Relaxed surfaces of VN3O10 (P21/c)

Miller indices refer to the conventional cell with roughly a = 10.1 Å, b = 13.1 Å, c = 5.6 Å, beta = 101.9°. A slab's termination, or an adsorbate's site, needn't be the most stable one. Unless it was free, the lattice is the bulk crystal's, which may come from another functional.

A (11-1) slab (36 N, 120 O and 12 V atoms), relaxed in r2SCAN+rVV10:
168
Lattice="10.222 0 0 -1.9334 13.9651 0 0 0 31.0872" pbc="T T F"
O 3.854 8.748 6.905
O 2.924 1.833 7.428
O 4.778 2.95 7.768
N 3.977 9.361 7.908
N 3.737 2.331 8.135
O 5.117 9.72 8.413
O 3.016 9.773 8.653
O 3.843 12.412 8.697
O 4.533 6.806 9.095
O 1.914 13.348 9.145
N 2.764 12.539 9.342
O 5.915 5.137 9.44
N 4.737 5.671 9.363
O 3.617 2.284 9.452
O 8.119 1.076 9.589
N 7.166 1.779 9.642
O 7.21 3.076 9.61
O 3.835 4.797 9.61
O 5.954 1.38 9.742
V 5.229 3.304 9.91
O 0.906 3.19 9.974
V 4.309 10.66 9.993
O 6.278 11.084 10.037
O -0.137 10.741 10.236
O -1.13 8.247 10.323
O 2.642 11.647 10.309
O 6.911 8.064 10.422
N 7.931 8.558 10.765
O 1.3 8.55 11.031
N 6.168 11.977 10.972
O 4.188 9.554 11.086
O 4.934 12.167 11.258
V -0.219 9.741 11.425
V 0.775 3.041 11.517
O 5.136 3.313 11.467
O 7.085 12.524 11.483
O 8.021 9.505 11.647
O 0.214 1.115 11.71
N 1.432 0.668 11.791
O 2.258 1.647 11.786
O 9.012 3.093 11.82
N 8.94 4.389 11.85
O -0.115 4.905 11.753
O 7.926 4.996 11.947
O -0.213 13.49 11.852
O 5.151 6.476 12.023
O 2.311 4.113 12.103
N 1.185 7.761 12.084
O 2.848 13.909 12.165
O 1.993 6.917 12.308
O 1.304 10.566 12.53
O 6.64 1.039 12.563
O 0.162 8.022 12.781
N 5.603 0.392 12.899
N 5.431 7.192 12.92
O -0.733 10.898 12.987
O 6.646 7.488 13.274
N 0.493 11.193 13.297
N 2.148 3.971 13.405
O 5.682 10.347 13.5
O 1.092 3.334 13.697
O 4.595 7.785 13.686
O 3.832 11.419 13.985
O 5.494 0.254 14.206
O 2.944 4.406 14.172
O 6.084 4.835 14.222
N 4.645 10.577 14.19
O 0.801 11.941 14.158
O 8.157 13.322 14.287
O 9.032 1.275 14.417
O 7.592 3.249 14.386
N 6.373 3.697 14.351
N 7.152 13.943 14.383
O 5.546 2.73 14.486
O 5.976 13.447 14.472
V 7.044 1.343 14.725
O 8.067 8.898 14.695
O 2.719 1.167 14.808
V 6.079 8.617 14.841
O 8.863 6.007 15.146
O 0.818 6.253 15.124
O 1.753 8.802 15.076
O 4.523 9.752 15.214
N -0.366 6.535 15.518
N 8.099 9.858 15.569
O 3.21 6.641 15.874
O -1.13 10.387 15.941
O 5.981 7.591 16.011
O 6.915 10.14 15.963
V 1.654 7.776 16.246
O 6.947 1.261 16.28
V 2.623 1.085 16.362
O -0.333 7.495 16.392
O 1.757 2.947 16.615
O 2.188 13.663 16.601
O 0.635 1.153 16.67
N 0.582 2.451 16.704
N 1.36 12.696 16.736
O 0.141 13.145 16.701
O -0.423 3.071 16.8
O 4.173 2.174 16.881
O 6.933 4.452 16.929
N 3.088 5.816 16.897
O 1.65 11.559 16.865
O 4.789 11.987 16.915
O 3.901 4.974 17.102
O 3.138 8.608 17.401
O 6.641 13.059 17.39
O 2.051 6.046 17.587
N 5.586 12.422 17.682
N 7.241 5.201 17.79
O 1.087 8.905 17.813
O 8.466 5.495 18.1
N 4.064 2.037 18.189
N 2.302 9.201 18.167
O 7.572 8.371 18.306
O 3.027 1.389 18.524
O 6.429 5.828 18.557
O 5.74 9.477 18.779
O 4.886 2.484 18.922
N 6.548 8.633 19.003
O 5.423 12.281 18.985
O 2.582 9.918 19.064
O -0.193 11.397 19.14
O 7.946 2.904 19.235
N -1.207 12.004 19.237
O 7.409 0.781 19.301
N 8.235 1.76 19.296
O 7.848 11.488 19.334
O -1.278 13.3 19.267
O 9.453 1.313 19.377
O -0.287 6.888 19.44
O 0.649 3.869 19.604
O 2.598 13.08 19.62
V 6.958 13.352 19.57
V 7.953 6.652 19.662
O 2.799 4.227 19.829
O 3.545 6.839 20.001
N 1.566 4.417 20.115
O 6.433 7.843 20.056
N -0.198 7.835 20.322
O 0.823 8.329 20.665
O 5.092 4.746 20.778
O 8.864 8.146 20.764
O 7.871 5.652 20.851
O 1.455 5.309 21.05
V 3.424 5.733 21.095
O 6.828 13.203 21.114
V 2.505 13.089 21.177
O 3.713 1.048 21.345
N 2.501 0.65 21.445
O 1.548 1.352 21.498
O 3.899 11.597 21.477
O 0.523 13.318 21.477
O 6.049 0.144 21.635
O 1.818 11.256 21.648
N 4.969 3.854 21.745
N 2.997 10.722 21.724
O 5.819 3.045 21.942
O 3.2 9.587 21.992
O 3.89 3.981 22.39
O 4.717 6.62 22.434
O 2.616 6.673 22.674
N 5.93 0.097 22.953
N 3.757 7.033 23.179
O 2.955 13.443 23.319
O 6.743 0.595 23.659
O 3.879 7.645 24.182

A (101) slab (36 N, 120 O and 12 V atoms), relaxed in r2SCAN+rVV10:
168
Lattice="12.1573 0 0 0 12.9681 0 0 0 32.7535" pbc="T T F"
O 0.037 4.076 7.338
N 0.154 4.813 8.26
O 1.138 9.377 8.366
O 11.967 7.647 8.577
O 1.24 5.275 8.72
O 11.255 5.253 8.926
N 0.778 8.407 8.935
O 3.919 8.756 8.901
O 10.817 2.425 9.5
N 4.334 8.139 9.82
O 4.097 6.879 10.024
O 1.314 7.954 10.03
V 0.053 6.399 10.198
N 10.842 1.696 10.436
O 11.561 10.045 10.642
O 10.333 11.852 10.745
O 5.084 8.605 10.752
O 11.875 1.192 10.969
O 9.726 1.313 11.036
O 6.654 6.422 11.037
O 11.002 6.966 11.008
O 0.129 4.559 11.149
O 2.256 10.673 11.087
N 11.233 11.049 11.174
O 4.311 4.985 11.555
O 1.437 6.146 11.645
O 9.371 4.106 11.661
V 5.267 6.761 11.653
N 1.062 4.939 11.937
N 2.668 11.317 11.992
O 2.35 12.554 12.214
O 11.736 11.485 12.286
V 10.539 0.135 12.374
N 9.334 4.768 12.646
N 4.728 4.586 12.718
O 1.528 4.293 12.816
O 9.888 9.367 12.904
O 3.487 10.899 12.886
O 8.713 7.525 12.96
O 3.725 7.686 12.991
O 5.856 7.976 13.088
O 9.261 12.58 13.1
O 4.902 0.207 13.162
O 4.509 3.517 13.174
O 8.18 5.091 13.205
O 0.565 8.662 13.209
O 10.628 1.971 13.321
O 10.325 5.252 13.268
O 5.409 5.512 13.284
N 9.57 8.353 13.421
N 4.68 8.209 13.637
O 2.463 1.475 13.772
O 7.703 2.352 13.812
V 3.555 12.749 13.814
O 11.835 0.334 13.902
N 0.94 8.046 14.148
N 11.488 1.555 14.172
O 0.633 6.805 14.379
V 8.876 6.286 14.595
O 10.045 7.927 14.552
O 4.592 8.842 14.64
N 7.656 1.685 14.796
N 2.905 1.902 14.916
O 11.913 2.182 15.084
O 1.702 8.494 15.074
O 8.121 10.016 15.099
O 2.062 11.727 15.124
O 7.017 11.904 15.108
O 4.206 11.568 15.24
O 7.555 6.772 15.266
O 3.685 1.031 15.439
O 8.642 1.19 15.417
O 6.499 1.375 15.35
O 2.627 2.947 15.392
O 3.153 6.199 15.361
O 10.985 10.745 15.391
O 8.954 4.449 15.539
N 7.831 11.049 15.598
N 3.041 11.248 15.77
O 6.003 4.102 15.997
O 0.686 4.986 16.019
V 1.811 6.656 16.006
O 10.096 6.111 16.183
N 11.38 11.365 16.321
N 9.762 4.881 16.432
O 11.045 12.595 16.571
V 7.173 0.172 16.748
O 8.297 11.47 16.734
O 2.98 10.586 16.756
N 5.943 4.764 16.983
N 1.153 4.564 17.156
O 0.03 10.933 17.214
O 5.299 7.515 17.314
O 0.342 7.674 17.336
O 10.156 4.261 17.362
O 2.484 7.859 17.403
O 6.357 9.431 17.362
O 5.831 12.683 17.393
O 1.428 0.288 17.487
O 4.778 5.083 17.514
O 6.922 5.243 17.63
O 1.967 5.419 17.645
O 7.282 2.01 17.68
O 0.863 3.532 17.655
O 9.228 8.666 17.67
N 6.078 8.386 17.838
N 1.328 8.169 17.957
O 4.392 2.358 18.113
O 11.096 1.442 18.201
V 0.107 12.77 18.159
O 8.351 0.321 18.374
N 8.043 1.562 18.605
N 9.653 8.039 18.582
V 5.428 6.265 18.94
O 9.306 6.818 18.852
O 1.281 8.836 18.941
O 6.521 7.959 18.982
N 4.304 1.725 19.117
N 11.571 1.869 19.332
O 10.513 8.455 19.433
O 8.419 2.178 19.544
O 0.804 11.575 19.549
O 10.816 11.736 19.485
O 3.575 11.996 19.47
O 4.082 6.691 19.592
O 4.475 10.001 19.579
O 3.128 1.492 19.666
O 11.88 6.096 19.654
O 0.271 1.041 19.793
O 5.259 1.202 19.762
O 11.253 2.883 19.85
O 5.497 4.415 19.867
O 7.456 10.777 19.937
N 4.256 11.07 20.035
N 11.807 11.253 20.107
V 10.602 6.619 20.379
O 9.405 5.001 20.468
O 6.634 6.07 20.54
N 6.316 4.833 20.761
N 7.922 11.423 20.817
V 3.716 0.277 21.101
O 11.77 10.59 21.092
O 7.547 12.631 21.108
O 4.673 11.469 21.198
N 9.908 4.565 21.579
O 8.854 11.043 21.604
O 10.14 0.481 21.745
O 6.728 4.189 21.666
O 11.415 7.797 21.717
O 2.33 12.906 21.716
O 9.266 7.676 21.785
O 3.9 2.121 22.002
O 10.808 5.368 22.008
O 9.58 3.561 22.112
N 10.299 8.18 22.317
V 8.93 12.883 22.555
O 4.887 0.395 22.729
O 7.67 1.47 22.723
N 4.649 1.654 22.934
O 10.324 8.909 23.253
N 8.205 1.923 23.818
O 9.886 11.737 23.827
O 5.065 2.272 23.852
O 7.743 11.759 24.033
O 9.174 1.163 24.177
O 7.846 2.893 24.388
N 8.83 11.297 24.494
O 8.946 10.56 25.416

A (011) slab (36 N, 120 O and 12 V atoms), relaxed in r2SCAN+rVV10:
168
Lattice="9.7752 0 0 1.1077 14.0548 0 0 0 30.7618" pbc="T T F"
O 3.967 8.731 7.346
O 9.507 1.435 7.352
O 1.326 7.785 7.842
N 4.751 9.034 8.179
N 9.908 1.8 8.407
O 5.845 8.413 8.431
O 1.279 2.276 8.655
O 6.782 3.32 8.757
N 1.274 8.48 8.795
O 7.337 10.619 8.916
O 4.621 10.056 8.967
O 3.471 5.863 9.101
O 10.082 9.269 9.089
O 10.045 13.004 9.144
O 4.058 3.753 9.247
N 4.243 5.025 9.425
O 9.142 1.742 9.486
O 1.843 11.53 9.532
O 4.886 1.476 9.634
O 2.198 8.553 9.707
N 10.463 12.024 9.672
O 9.504 4.189 9.943
V 6.407 9.797 9.854
V 5.846 3.218 9.994
O 5.373 5.238 9.99
O 0.706 6.134 10.152
N 5.772 0.754 10.252
N 0.681 4.962 10.308
O 7.588 8.276 10.271
O 6.867 13.627 10.292
O 9.704 11.32 10.493
O 1.157 0.524 10.812
O 6.652 1.509 10.797
V 0.634 2.526 10.758
O 1.62 4.278 10.884
V 1.193 9.863 10.853
O 5.469 11.204 10.945
N 6.791 7.652 11.118
O 5.647 8.188 11.201
N 2.297 0.777 11.333
O 2.468 2.059 11.445
O 7.059 3.898 11.376
O 7.301 10.385 11.612
O 7.167 6.696 11.718
O 3.008 9.688 11.705
O 4.204 14.023 11.67
O 10.096 8.954 11.772
N 6.396 11.259 11.853
O 9.553 2.506 12.062
O 5.074 3.452 12.077
O 2.868 6.697 12.336
O 1.706 11.244 12.303
O 9.573 13.527 12.274
N 6.237 3.829 12.406
N 2.832 10.677 12.526
O 6.396 12.018 12.76
O 9.925 5.654 12.923
N 3.637 6.997 13.187
O 4.739 6.397 13.436
O 3.61 10.997 13.361
N 9.965 13.804 13.361
O 6.611 4.097 13.503
O 0.242 0.162 13.66
O 5.62 1.164 13.741
N 9.901 6.384 13.852
O 2.312 3.7 14.034
O 3.473 7.996 13.999
O 6.173 8.655 13.963
O 8.961 7.209 14.124
O 9.03 10.924 14.099
O 2.917 1.602 14.258
N 3.087 2.882 14.4
O 9.173 13.711 14.413
O 0.801 9.445 14.574
N 9.421 9.956 14.667
O 1.057 6.452 14.755
O 4.845 13.425 14.825
O 8.413 2.071 14.938
V 5.269 7.777 14.879
V 4.718 1.118 15.011
O 4.201 3.121 14.981
O 9.372 4.018 15.22
N 9.348 2.843 15.347
O 6.489 6.293 15.281
N 5.772 12.731 15.415
O 8.631 9.281 15.481
O 5.747 11.557 15.542
V 9.294 0.401 15.751
O 1.144 12.453 15.78
O 6.707 13.504 15.823
O 0.5 2.149 15.937
V 9.851 7.798 15.882
O 4.287 9.122 16.007
N 5.699 5.619 16.095
O 4.543 6.129 16.188
O 5.947 1.863 16.349
N 2.257 12.692 16.362
O 2.427 13.972 16.504
O 6.159 8.365 16.637
O 6.09 4.65 16.662
O 3.033 11.874 16.728
O 8.946 6.919 16.799
O 1.872 7.578 16.763
N 5.219 9.191 16.91
O 8.392 0.356 17.021
O 3.995 1.358 17.101
O 10.38 9.177 17.326
O 8.509 11.477 17.259
N 5.155 1.77 17.4
O 1.735 4.577 17.401
N 1.708 8.577 17.575
O 5.194 9.92 17.839
O 8.723 3.557 18.002
N 2.513 4.897 18.235
O 2.477 8.877 18.425
N 8.883 11.745 18.355
O 5.547 2.047 18.488
O 3.639 4.33 18.458
O 10.046 12.122 18.684
O 5.567 13.068 18.7
N 8.723 4.315 18.909
O 5.024 6.62 18.989
O 7.952 8.878 19.043
O 1.141 1.551 19.091
O 7.819 5.189 19.15
O 2.336 5.886 19.057
O 2.876 13.515 19.317
N 1.94 0.742 19.429
O 8.061 11.676 19.385
O 9.472 7.386 19.561
N 8.329 7.922 19.644
O 9.651 4.37 19.817
O 3.08 0.995 19.949
V 4.152 5.711 19.909
O 3.724 11.297 19.878
O 7.36 0.011 19.965
V 4.71 13.048 20.003
O 5.416 4.254 20.269
N 8.24 0.766 20.509
O 8.253 1.947 20.47
O 7.532 7.298 20.49
N 4.664 10.612 20.454
O 4.638 9.44 20.61
O 9.747 10.336 20.772
O 5.616 11.386 20.819
V 9.274 12.357 20.768
V 8.713 5.778 20.908
O 9.126 0.044 21.128
N 4.656 3.55 21.09
O 3.146 7.021 21.055
O 3.501 4.044 21.23
N 1.101 10.549 21.337
O 5.977 13.832 21.276
O 1.287 11.821 21.514
O 5.074 2.57 21.618
O 5.037 6.305 21.672
O 1.874 9.711 21.661
O 7.783 4.955 21.845
O 0.723 5.518 21.795
N 4.07 7.094 21.967
O 8.337 12.255 22.005
O 4.065 13.298 22.107
O 9.275 7.161 22.331
N 5.211 13.775 22.355
N 0.593 6.54 22.583
O 4.019 7.789 22.92
O 4.505 0.085 23.41
O 1.377 6.843 23.416

A (001) slab (36 N, 120 O and 12 V atoms), relaxed in r2SCAN+rVV10:
168
Lattice="9.7752 0 0 0 12.9681 0 0 0 35.5296" pbc="T T F"
O 0.459 4.128 7.569
O 2.485 9.178 7.998
N 0.999 4.811 8.375
O 2.221 5.144 8.381
N 2.244 8.267 8.711
O 1.124 7.644 8.77
O 0.334 5.324 9.398
O 3.088 7.745 9.548
O 0.28 2.408 10.045
O 4.046 10.767 9.979
V 1.818 6.331 10.198
N 4.84 11.362 10.624
O 7.471 0.082 10.716
O 1.407 10.054 10.786
O 1.883 1.207 10.933
N 0.721 1.704 10.894
O 4.728 12.615 10.945
O 3.605 5.909 11.036
O 2.063 4.462 11.053
O 5.925 10.875 11.101
O 1.059 6.986 11.395
N 1.356 11.057 11.412
O 0.381 11.887 11.397
N 3.245 4.737 11.46
O 9.758 1.348 11.933
V 6.503 12.697 11.88
O 3.923 4.033 12.13
O 2.285 11.471 12.216
O 5.617 1.501 12.257
O 3.464 8.628 12.651
V 1.273 0.15 12.792
O 9.474 4.071 12.789
O 7.643 11.445 12.887
N 6.505 1.87 13.131
O 7.361 0.933 13.31
N 4.237 8.015 13.308
O 6.736 6.155 13.382
O 0.756 9.375 13.543
O 3.107 0.342 13.591
O 1.767 1.98 13.619
O 6.511 2.921 13.672
N 0.124 4.759 13.658
O 1.296 5.235 13.738
O 4.036 6.803 13.728
O 5.378 8.442 13.701
O 5.678 11.732 13.722
N 6.811 11.192 13.88
N 2.914 1.56 13.999
O 0.429 12.613 14.003
O 9.526 7.53 14.147
N 0.715 8.37 14.163
O 3.699 2.178 14.636
V 5.849 6.617 14.573
O 9.139 5.121 14.675
O 7.153 10.525 14.805
O 1.649 7.964 14.969
O 4.859 4.937 15.078
O 2.888 10.797 15.34
O 9.054 2.417 15.394
O 7.079 7.822 15.516
V 0.639 6.323 15.556
N 5.777 4.531 15.902
O 6.704 5.41 15.993
N 3.65 11.402 16.016
O 6.179 0.27 16.123
N 9.437 1.732 16.288
O 0.185 10.069 16.286
O 0.816 1.224 16.404
O 1.131 4.495 16.391
O 2.46 6.142 16.391
O 5.107 7.703 16.373
O 3.481 12.637 16.38
O 5.755 3.497 16.472
N 6.275 8.176 16.502
O 4.748 10.945 16.488
N 2.268 4.921 16.792
O 9.559 6.826 16.759
O 8.975 11.949 16.821
N 0.148 11.091 16.878
O 8.638 1.414 17.288
V 5.267 12.773 17.298
O 3.046 4.304 17.439
O 6.667 8.858 17.394
O 1.073 11.5 17.694
O 4.271 1.468 17.836
O 8.453 4.11 18.136
O 2.299 8.665 18.091
V 0.078 0.195 18.231
O 6.482 11.555 18.241
O 6.145 1.019 18.708
N 5.197 1.877 18.652
N 3.077 8.047 18.738
O 5.561 6.143 18.77
O 0.597 2.023 19.042
N 8.845 4.792 19.027
O 1.864 0.331 19.15
O 2.884 6.826 19.138
O 4.214 8.473 19.139
O 9.365 9.471 19.058
O 4.528 11.744 19.126
O 5.159 2.899 19.244
O 0.237 5.265 19.157
N 5.682 11.236 19.242
O 8.941 12.698 19.407
N 1.695 1.566 19.513
O 8.416 7.558 19.536
N 9.343 8.437 19.628
O 8.041 5.147 20.013
V 4.705 6.645 19.974
O 6.065 10.551 20.135
O 2.457 2.171 20.19
O 0.486 8.031 20.452
O 3.696 5.004 20.561
O 7.967 2.443 20.725
O 5.981 7.847 20.855
O 1.646 10.79 20.893
V 9.27 6.351 20.956
N 4.63 4.598 21.367
O 5.594 5.438 21.383
O 4.915 0.355 21.527
N 2.43 11.408 21.53
N 8.309 1.776 21.649
O 9.442 1.236 21.807
O 9.741 4.526 21.829
O 1.309 6.165 21.802
O 4.048 7.733 21.791
N 5.22 8.209 21.871
O 8.609 10.047 21.858
O 3.577 10.988 21.911
O 2.238 12.626 21.938
O 4.588 3.593 21.987
O 8.384 6.813 22.148
N 1.108 4.953 22.221
O 7.759 12.035 22.22
N 8.615 11.098 22.399
O 7.477 1.523 22.642
O 5.646 8.898 22.741
V 4.072 12.818 22.738
O 1.88 4.34 22.879
O 3.059 1.497 23.314
O 9.502 11.468 23.273
O 1.422 8.935 23.399
V 8.617 0.271 23.649
O 5.362 11.62 23.597
O 4.964 1.081 24.133
N 3.989 1.911 24.118
O 4.285 5.982 24.134
N 2.1 8.231 24.07
O 9.194 2.093 24.429
O 1.739 7.059 24.493
O 3.281 8.506 24.477
O 0.617 0.353 24.585
N 4.623 11.265 24.636
O 3.461 11.761 24.597
O 3.938 2.914 24.744
O 7.649 12.886 24.814
N 0.504 1.606 24.905
V 3.526 6.637 25.331
O 5.065 10.56 25.484
O 1.298 2.201 25.55
O 2.256 5.223 25.982
O 5.011 7.644 26.132
N 3.1 4.701 26.819
O 4.22 5.325 26.759
O 3.123 7.824 27.149
N 4.345 8.157 27.155
O 2.86 3.79 27.532
O 4.885 8.84 27.961

A (021) slab (36 N, 120 O and 12 V atoms), relaxed in r2SCAN+rVV10 with the first 102 atoms held:
168
Lattice="9.7752 0 0 2.2153 16.9005 0 0 0 31.5547" pbc="T T F"
O 6.822 10.018 11.883
N 6.862 11.182 12.081
O 4.56 16.413 12.175
N 3.663 2.898 12.342
O 2.224 10.808 12.305
N 5.325 15.516 12.294
O 4.782 2.279 12.399
N 6.308 7.353 12.412
V 6.939 13.639 12.368
O 10.627 14.573 12.553
O 7.815 11.804 12.666
N 9.919 2.124 12.807
O 1.67 7.198 12.819
N 2.789 6.579 12.876
N 3.343 10.861 12.924
V 1.728 12.738 12.851
O 6.443 15.57 12.914
O 4.107 9.964 13.043
N 11.581 15.196 13.138
O 8.966 2.811 13.315
O 11.621 16.36 13.336
O 3.477 3.593 13.423
O 9.544 9.381 13.418
O 3.529 12.049 13.417
O 6.268 7.754 13.522
O 2.732 14.358 13.497
O 6.164 4.29 13.597
O 1.07 1.92 13.695
O 3.553 6.621 13.781
O 8.176 13.966 13.856
O 6.515 1.636 14.145
O 10.617 12.343 14.071
V 5.278 3.158 14.202
O 0.779 4.82 14.439
O 8.99 6.356 14.421
O 6.227 13.266 14.443
N 9.945 9.33 14.536
N 5.729 0.737 14.706
N 9.391 5.265 14.67
N 7.39 13.573 14.841
O 4.565 1.182 14.938
O 1.333 9.636 14.933
O 8.345 16.546 14.955
V 9.842 2.844 15.174
O 8.605 4.366 15.231
O 6.718 10.559 15.305
O 9.159 8.937 15.52
O 4.006 16.281 15.596
O 4.274 4.082 15.682
O 8.955 1.712 15.78
O 4.828 8.544 15.88
O 11.067 15.149 15.855
O 1.867 2.409 15.954
O 5.714 6.543 16.041
O 4.031 10.854 15.96
O 7.791 13.522 15.959
O 6.154 3.191 16.061
N 5.754 7.707 16.239
O 3.453 12.938 16.333
O 1.116 7.333 16.463
V 5.832 10.164 16.526
N 4.217 12.041 16.452
N 4.771 16.324 16.5
N 5.201 3.878 16.57
O 5.89 15.704 16.557
O 9.52 11.099 16.711
O 6.708 8.329 16.824
N 1.681 3.104 17.034
O 0.563 3.723 16.977
V 10.396 9.264 17.009
N 11.027 15.55 16.965
N 2.235 7.387 17.082
O 5.336 12.095 17.072
O 3 6.489 17.201
N 10.473 11.721 17.296
O 10.513 12.885 17.494
O 10.074 16.237 17.473
O 2.369 0.118 17.581
O 8.437 5.906 17.576
O 2.421 8.574 17.575
O 5.161 4.279 17.68
O 1.624 10.883 17.655
O 5.057 0.815 17.755
O 2.446 3.146 17.939
O 2.178 15.346 17.853
O 7.069 10.491 18.014
O 9.509 8.868 18.229
O 7.622 15.062 18.303
V 6.386 16.584 18.36
O 9.447 1.345 18.597
O 7.883 2.882 18.579
O 5.119 9.791 18.601
N 8.837 5.855 18.694
N 8.283 1.79 18.828
N 6.836 14.163 18.864
N 6.282 10.098 18.999
O 10.001 6.161 19.091
O 7.237 13.071 19.113
O 5.673 14.608 19.096
V 10.949 16.269 19.332
O 7.497 0.891 19.389
O 5.611 7.085 19.463
O 3.841 6.321 7.387
O 1.258 4.953 7.614
O 5.79 5.791 8.24
N 4.66 6.395 8.24
N 1.235 5.429 8.694
O 10.1 6.213 9.145
O 4.528 7.107 9.315
O 10.666 12.714 9.255
O 7.244 7.743 9.418
O 2.137 5.226 9.608
O 7.549 5.081 9.932
V 6.345 6.637 10.042
O 1.855 8.25 10.24
O 10.072 9.79 10.248
N 11.045 12.749 10.38
N 6.745 4.184 10.477
N 10.473 8.696 10.486
O 7.104 3.065 10.651
O 5.609 4.665 10.769
O 2.413 13.119 10.779
V 1.166 6.287 11.024
O 9.691 7.796 11.055
O 7.834 14.054 11.164
O 2.894 2.851 11.444
O 10.255 12.387 11.378
O 5.382 7.577 11.528
O 9.968 1.741 11.691
O 10.027 5.194 11.659
O 5.943 12.019 11.701
O 2.97 5.873 11.802
O 5.142 14.333 11.794
O 7.245 6.647 11.898
O 8.048 5.472 19.678
O 3.161 0.625 19.827
O 10.06 15.15 19.948
O 3.8 5.018 20.053
O 2.897 7.279 20.081
O 6.677 10.058 20.118
O 2.973 15.824 20.109
O 7.235 16.603 20.233
O 4.76 3.056 20.267
N 4.747 4.225 20.447
O 2.207 9.332 20.426
O 9.765 3.841 20.611
N 3.02 8.48 20.556
N 4.062 0.395 20.735
V 4.724 6.69 20.685
O 8.444 7.626 20.878
O 5.662 4.89 21.049
O 9.235 0.249 21.131
N 1.13 3.897 21.194
V 9.284 5.776 21.172
O 4.132 8.601 21.176
N 2.803 16.542 21.176
O 1.911 3.008 21.259
N 9.366 8.229 21.536
O 1.314 5.071 21.714
O 9.406 9.386 21.764
O 4.003 0.771 21.852
O 10.266 7.37 21.923
O 3.586 16.615 22.06
O 5.926 7.144 22.176
O 8.378 5.349 22.363
O 4.022 6.318 22.754
N 5.131 6.765 23.166
O 5.478 6.859 24.299
